Relaxed structures from a DFT study of these cases:
- In on Mo's site in MoSi2 (I4/mmm)
- In on Si's site in MoSi2 (I4/mmm)

They can include metastable forms and reference structures, such as a clean host or a free molecule. Learned potentials proposed many of the starting structures, and made any amorphous part.

A periodic cell (InMo74Si150), relaxed in r2SCAN:
225
Lattice="-16.0086 0 0 0 16.0086 0 -8.0043 8.0043 -11.7282" pbc="T T T"
Si -19.193 9.616 -10.434
Si -16.009 9.608 -10.441
Si -12.824 9.616 -10.434
Si -22.301 9.716 -10.407
Si -9.716 9.716 -10.407
Si -22.401 12.824 -10.434
Si -19.192 12.826 -10.439
Si -16.009 12.812 -10.44
Si -12.826 12.826 -10.439
Si -9.616 12.824 -10.434
Si -22.409 16.009 -10.441
Si -19.205 16.009 -10.44
Si -16.009 16.009 -10.439
Si -12.812 16.009 -10.44
Si -9.608 16.009 -10.441
Si -22.401 19.193 -10.434
Si -19.192 19.192 -10.439
Si -16.009 19.205 -10.44
Si -12.826 19.192 -10.439
Si -9.616 19.193 -10.434
Si -22.301 22.301 -10.407
Si -9.716 22.301 -10.407
Si -19.193 22.401 -10.434
Si -16.009 22.409 -10.441
Si -12.824 22.401 -10.434
Si -20.804 8.004 -9.112
Si -17.607 8.004 -9.103
Si -14.41 8.004 -9.103
Si -11.213 8.004 -9.112
Si -20.781 11.236 -9.089
Si -17.603 11.21 -9.105
Si -14.414 11.21 -9.105
Si -11.236 11.236 -9.089
Si -8.004 11.213 -9.112
Si -20.807 14.414 -9.105
Si -17.606 14.411 -9.104
Si -14.411 14.411 -9.104
Si -11.21 14.414 -9.105
Si -8.004 14.41 -9.103
Si -20.807 17.603 -9.105
Si -17.606 17.606 -9.104
Si -14.411 17.606 -9.104
Si -11.21 17.603 -9.105
Si -8.004 17.607 -9.103
Si -20.781 20.781 -9.089
Si -17.603 20.807 -9.105
Si -14.414 20.807 -9.105
Si -11.236 20.781 -9.089
Si -8.004 20.804 -9.112
Si -8.004 8.004 -8.998
Mo -19.209 6.402 -7.818
Mo -16.009 6.403 -7.82
Mo -12.808 6.402 -7.818
Mo -9.61 6.399 -7.827
Mo -6.399 6.399 -7.827
Mo -19.209 9.607 -7.818
Mo -16.009 9.606 -7.82
Mo -12.808 9.607 -7.818
Mo -9.61 9.61 -7.827
Mo -6.399 9.61 -7.827
Mo -19.207 12.81 -7.817
Mo -16.009 12.809 -7.815
Mo -12.81 12.81 -7.817
Mo -9.607 12.808 -7.818
Mo -6.402 12.808 -7.818
Mo -19.208 16.009 -7.815
Mo -16.009 16.009 -7.809
Mo -12.809 16.009 -7.815
Mo -9.606 16.009 -7.82
Mo -6.403 16.009 -7.82
Mo -19.207 19.207 -7.817
Mo -16.009 19.208 -7.815
Mo -12.81 19.207 -7.817
Mo -9.607 19.209 -7.818
Mo -6.402 19.209 -7.818
Si -17.609 4.803 -6.531
Si -14.408 4.803 -6.531
Si -11.207 4.802 -6.526
Si -8.004 4.794 -6.529
Si -4.802 4.802 -6.526
Si -17.608 8.004 -6.53
Si -14.409 8.004 -6.53
Si -11.215 8.004 -6.529
Si -8.004 8.004 -6.512
Si -4.794 8.004 -6.529
Si -17.609 11.205 -6.531
Si -14.408 11.205 -6.531
Si -11.207 11.207 -6.526
Si -8.004 11.215 -6.529
Si -4.802 11.207 -6.526
Si -17.611 14.406 -6.529
Si -14.406 14.406 -6.529
Si -11.205 14.408 -6.531
Si -8.004 14.409 -6.53
Si -4.803 14.408 -6.531
Si -17.611 17.611 -6.529
Si -14.406 17.611 -6.529
Si -11.205 17.609 -6.531
Si -8.004 17.608 -6.53
Si -4.803 17.609 -6.531
Si -19.209 6.404 -5.198
Si -16.009 6.405 -5.198
Si -12.808 6.404 -5.198
Si -9.606 6.402 -5.199
Si -6.402 6.402 -5.199
Si -19.209 9.605 -5.198
Si -16.009 9.603 -5.198
Si -12.808 9.605 -5.198
Si -9.606 9.606 -5.199
Si -6.402 9.606 -5.199
Si -19.211 12.806 -5.202
Si -16.009 12.798 -5.199
Si -12.806 12.806 -5.202
Si -9.605 12.808 -5.198
Si -6.404 12.808 -5.198
Si -19.219 16.009 -5.199
Si -16.009 16.009 -5.216
Si -12.798 16.009 -5.199
Si -9.603 16.009 -5.198
Si -6.405 16.009 -5.198
Si -19.211 19.211 -5.202
Si -16.009 19.219 -5.199
Si -12.806 19.211 -5.202
Si -9.605 19.209 -5.198
Si -6.404 19.209 -5.198
Mo -17.611 4.804 -3.911
Mo -14.406 4.804 -3.911
Mo -11.203 4.806 -3.911
Mo -8.004 4.805 -3.913
Mo -4.806 4.806 -3.911
Mo -17.61 8.004 -3.909
Mo -14.407 8.004 -3.909
Mo -11.204 8.004 -3.913
Mo -8.004 8.004 -3.919
Mo -4.805 8.004 -3.913
Mo -17.611 11.205 -3.911
Mo -14.406 11.205 -3.911
Mo -11.203 11.203 -3.911
Mo -8.004 11.204 -3.913
Mo -4.806 11.203 -3.911
Mo -17.614 14.403 -3.901
Mo -14.403 14.403 -3.901
Mo -11.205 14.406 -3.911
Mo -8.004 14.407 -3.909
Mo -4.804 14.406 -3.911
Mo -17.614 17.614 -3.901
Mo -14.403 17.614 -3.901
Mo -11.205 17.611 -3.911
Mo -8.004 17.61 -3.909
Mo -4.804 17.611 -3.911
Si -16.009 16.009 -2.73
Si -16.009 3.209 -2.616
Si -12.777 3.232 -2.639
Si -9.598 3.206 -2.623
Si -6.41 3.206 -2.623
Si -3.232 3.232 -2.639
Si -16.009 6.406 -2.625
Si -12.803 6.41 -2.623
Si -9.602 6.407 -2.625
Si -6.407 6.407 -2.625
Si -3.206 6.41 -2.623
Si -16.009 9.602 -2.625
Si -12.803 9.598 -2.623
Si -9.602 9.602 -2.625
Si -6.407 9.602 -2.625
Si -3.206 9.598 -2.623
Si -16.009 12.799 -2.616
Si -12.777 12.777 -2.639
Si -9.598 12.803 -2.623
Si -6.41 12.803 -2.623
Si -3.232 12.777 -2.639
Si -12.799 16.009 -2.616
Si -9.602 16.009 -2.625
Si -6.406 16.009 -2.625
Si -3.209 16.009 -2.616
Si -11.189 1.611 -1.295
Si -8.004 1.604 -1.287
Si -4.819 1.611 -1.295
Si -14.297 1.711 -1.321
Si -1.711 1.711 -1.321
Si -14.397 4.819 -1.295
Si -11.187 4.821 -1.289
Si -8.004 4.807 -1.288
Si -4.821 4.821 -1.289
Si -1.611 4.819 -1.295
Si -14.405 8.004 -1.287
Si -11.201 8.004 -1.288
Si -8.004 8.004 -1.29
Si -4.807 8.004 -1.288
Si -1.604 8.004 -1.287
Si -14.397 11.189 -1.295
Si -11.187 11.187 -1.289
Si -8.004 11.201 -1.288
Si -4.821 11.187 -1.289
Si -1.611 11.189 -1.295
Si -14.297 14.297 -1.321
Si -1.711 14.297 -1.321
Si -11.189 14.397 -1.295
Si -8.004 14.405 -1.287
Si -4.819 14.397 -1.295
Mo -12.805 0 0
Mo -9.62 0 0
Mo -6.389 0 0
Mo -3.203 0 0
In 0 0 0
Mo -12.783 3.225 0
Mo -9.602 3.205 0
Mo -6.407 3.205 0
Mo -3.225 3.225 0
Mo 0 3.203 0
Mo -12.803 6.407 0
Mo -9.601 6.407 0
Mo -6.407 6.407 0
Mo -3.205 6.407 0
Mo 0 6.389 0
Mo -12.803 9.602 0
Mo -9.601 9.601 0
Mo -6.407 9.601 0
Mo -3.205 9.602 0
Mo 0 9.62 0
Mo -12.783 12.783 0
Mo -9.602 12.803 0
Mo -6.407 12.803 0
Mo -3.225 12.783 0
Mo 0 12.805 0

A periodic cell (InMo75Si149), relaxed in r2SCAN:
225
Lattice="-16.0086 0 0 0 16.0086 0 -8.0043 8.0043 -11.7282" pbc="T T T"
Mo -23.958 8.059 -11.677
Mo -11.26 8.059 -11.677
Mo -23.958 20.757 -11.677
Mo -11.26 20.757 -11.677
Si -22.406 9.611 -10.429
Si -19.21 9.604 -10.44
Si -16.009 9.604 -10.44
Si -12.813 9.611 -10.429
Si -9.605 9.61 -10.429
Si -22.413 12.807 -10.44
Si -19.21 12.808 -10.441
Si -16.009 12.808 -10.441
Si -12.806 12.807 -10.44
Si -9.605 12.807 -10.439
Si -22.413 16.008 -10.44
Si -19.21 16.008 -10.441
Si -16.009 16.008 -10.441
Si -12.806 16.008 -10.44
Si -9.605 16.008 -10.439
Si -22.406 19.205 -10.429
Si -19.21 19.211 -10.44
Si -16.009 19.211 -10.44
Si -12.813 19.205 -10.429
Si -9.605 19.205 -10.429
Si -22.407 22.412 -10.429
Si -19.21 22.412 -10.439
Si -16.009 22.412 -10.439
Si -12.812 22.412 -10.429
Si -9.605 22.412 -10.411
Si -20.81 8.005 -9.104
Si -17.609 8.004 -9.107
Si -14.409 8.005 -9.104
Si -11.212 8.011 -9.099
Si -7.998 8.011 -9.099
Si -20.81 11.207 -9.107
Si -17.609 11.205 -9.109
Si -14.409 11.207 -9.107
Si -11.206 11.207 -9.104
Si -8.004 11.207 -9.104
Si -20.812 14.408 -9.109
Si -17.609 14.408 -9.11
Si -14.407 14.408 -9.109
Si -11.206 14.408 -9.107
Si -8.005 14.408 -9.107
Si -20.81 17.608 -9.107
Si -17.609 17.61 -9.109
Si -14.409 17.608 -9.107
Si -11.206 17.608 -9.104
Si -8.004 17.608 -9.104
Si -20.81 20.811 -9.104
Si -17.609 20.812 -9.107
Si -14.409 20.811 -9.104
Si -11.212 20.805 -9.099
Si -7.998 20.805 -9.099
Mo -19.209 6.403 -7.817
Mo -16.01 6.403 -7.817
Mo -12.812 6.403 -7.809
Mo -9.605 6.403 -7.817
Mo -6.399 6.403 -7.809
Mo -19.21 9.604 -7.819
Mo -16.009 9.604 -7.819
Mo -12.811 9.61 -7.812
Mo -9.605 9.61 -7.809
Mo -6.399 9.61 -7.812
Mo -19.214 12.803 -7.827
Mo -16.005 12.803 -7.827
Mo -12.806 12.808 -7.819
Mo -9.605 12.808 -7.817
Mo -6.404 12.808 -7.819
Mo -19.214 16.012 -7.827
Mo -16.005 16.012 -7.827
Mo -12.806 16.008 -7.819
Mo -9.605 16.007 -7.817
Mo -6.404 16.008 -7.819
Mo -19.21 19.211 -7.819
Mo -16.009 19.211 -7.819
Mo -12.811 19.206 -7.812
Mo -9.605 19.206 -7.809
Mo -6.399 19.206 -7.812
Si -17.609 4.803 -6.53
Si -14.409 4.803 -6.529
Si -11.207 4.802 -6.529
Si -8.003 4.802 -6.529
Si -4.802 4.803 -6.529
Si -17.609 8.004 -6.53
Si -14.409 8.004 -6.529
Si -11.207 8.005 -6.529
Si -8.003 8.005 -6.529
Si -4.802 8.004 -6.529
Si -17.609 11.203 -6.534
Si -14.407 11.205 -6.532
Si -11.206 11.207 -6.529
Si -8.004 11.207 -6.529
Si -4.803 11.205 -6.532
Si -17.609 14.408 -6.548
Si -14.405 14.408 -6.534
Si -11.205 14.408 -6.53
Si -8.005 14.408 -6.53
Si -4.805 14.408 -6.534
Si -17.609 17.612 -6.534
Si -14.407 17.61 -6.532
Si -11.206 17.609 -6.529
Si -8.004 17.609 -6.529
Si -4.803 17.61 -6.532
Si -19.21 6.403 -5.196
Si -16.009 6.403 -5.196
Si -12.808 6.403 -5.196
Si -9.605 6.403 -5.196
Si -6.402 6.403 -5.196
Si -19.211 9.601 -5.2
Si -16.008 9.601 -5.2
Si -12.803 9.601 -5.199
Si -9.605 9.606 -5.196
Si -6.408 9.601 -5.199
Si -19.209 12.808 -5.215
Si -16.009 12.808 -5.215
Si -12.803 12.806 -5.2
Si -9.605 12.807 -5.196
Si -6.407 12.806 -5.2
Si -19.209 16.008 -5.215
Si -16.009 16.008 -5.215
Si -12.803 16.009 -5.2
Si -9.605 16.008 -5.196
Si -6.407 16.009 -5.2
Si -19.211 19.214 -5.2
Si -16.008 19.214 -5.2
Si -12.803 19.215 -5.199
Si -9.605 19.209 -5.196
Si -6.408 19.215 -5.199
Mo -17.609 14.408 -4.008
Mo -17.609 4.805 -3.909
Mo -14.407 4.803 -3.909
Mo -11.205 4.804 -3.908
Mo -8.005 4.804 -3.908
Mo -4.803 4.803 -3.909
Mo -17.609 8.002 -3.909
Mo -14.407 8.003 -3.909
Mo -11.205 8.003 -3.908
Mo -8.005 8.003 -3.908
Mo -4.803 8.003 -3.909
Mo -17.609 11.195 -3.917
Mo -14.4 11.198 -3.917
Mo -11.205 11.205 -3.909
Mo -8.005 11.205 -3.909
Mo -4.81 11.198 -3.917
Mo -14.397 14.408 -3.917
Mo -11.203 14.408 -3.909
Mo -8.007 14.408 -3.909
Mo -4.813 14.408 -3.917
Mo -17.609 17.62 -3.917
Mo -14.4 17.617 -3.917
Mo -11.205 17.61 -3.909
Mo -8.005 17.61 -3.909
Mo -4.81 17.617 -3.917
Si -15.965 12.764 -2.657
Si -3.245 12.764 -2.657
Si -15.965 16.052 -2.657
Si -3.245 16.052 -2.657
Si -16.012 3.204 -2.619
Si -12.805 3.204 -2.621
Si -9.605 3.202 -2.621
Si -6.406 3.204 -2.621
Si -3.199 3.204 -2.619
Si -16.01 6.403 -2.62
Si -12.807 6.403 -2.621
Si -9.605 6.403 -2.62
Si -6.403 6.403 -2.621
Si -3.201 6.403 -2.62
Si -16.012 9.603 -2.619
Si -12.805 9.603 -2.621
Si -9.605 9.605 -2.621
Si -6.406 9.603 -2.621
Si -3.199 9.603 -2.619
Si -12.804 12.81 -2.619
Si -9.605 12.808 -2.62
Si -6.406 12.81 -2.619
Si -12.804 16.006 -2.619
Si -9.605 16.008 -2.62
Si -6.406 16.006 -2.619
Si -14.396 1.612 -1.284
Si -11.205 1.6 -1.288
Si -8.005 1.6 -1.288
Si -4.814 1.612 -1.284
Si -1.601 1.587 -1.279
Si -14.408 4.803 -1.288
Si -11.206 4.803 -1.288
Si -8.005 4.803 -1.288
Si -4.802 4.803 -1.288
Si -1.601 4.802 -1.286
Si -14.408 8.003 -1.288
Si -11.206 8.004 -1.288
Si -8.005 8.004 -1.288
Si -4.802 8.003 -1.288
Si -1.601 8.005 -1.286
Si -14.396 11.195 -1.284
Si -11.205 11.207 -1.288
Si -8.005 11.207 -1.288
Si -4.814 11.195 -1.284
Si -1.601 11.22 -1.279
Si -14.422 14.408 -1.279
Si -11.207 14.408 -1.286
Si -8.003 14.408 -1.286
Si -4.789 14.408 -1.279
In -1.601 14.408 -1.335
Mo -12.797 0.001 0.001
Mo -9.605 0.001 0.001
Mo -6.414 0.001 0.001
Mo -12.803 3.205 0.001
Mo -9.605 3.202 -0.001
Mo -6.407 3.205 0.001
Mo -3.202 3.212 0.001
Mo 0.001 3.212 0.001
Mo -12.807 6.403 -0.001
Mo -9.605 6.403 -0.002
Mo -6.404 6.403 -0.001
Mo -3.202 6.403 0.001
Mo 0.001 6.403 0.001
Mo -12.803 9.601 0.001
Mo -9.605 9.605 -0.001
Mo -6.407 9.601 0.001
Mo -3.202 9.595 0.001
Mo 0.001 9.595 0.001
Mo -12.797 12.806 0.001
Mo -9.605 12.806 0.001
Mo -6.414 12.806 0.001
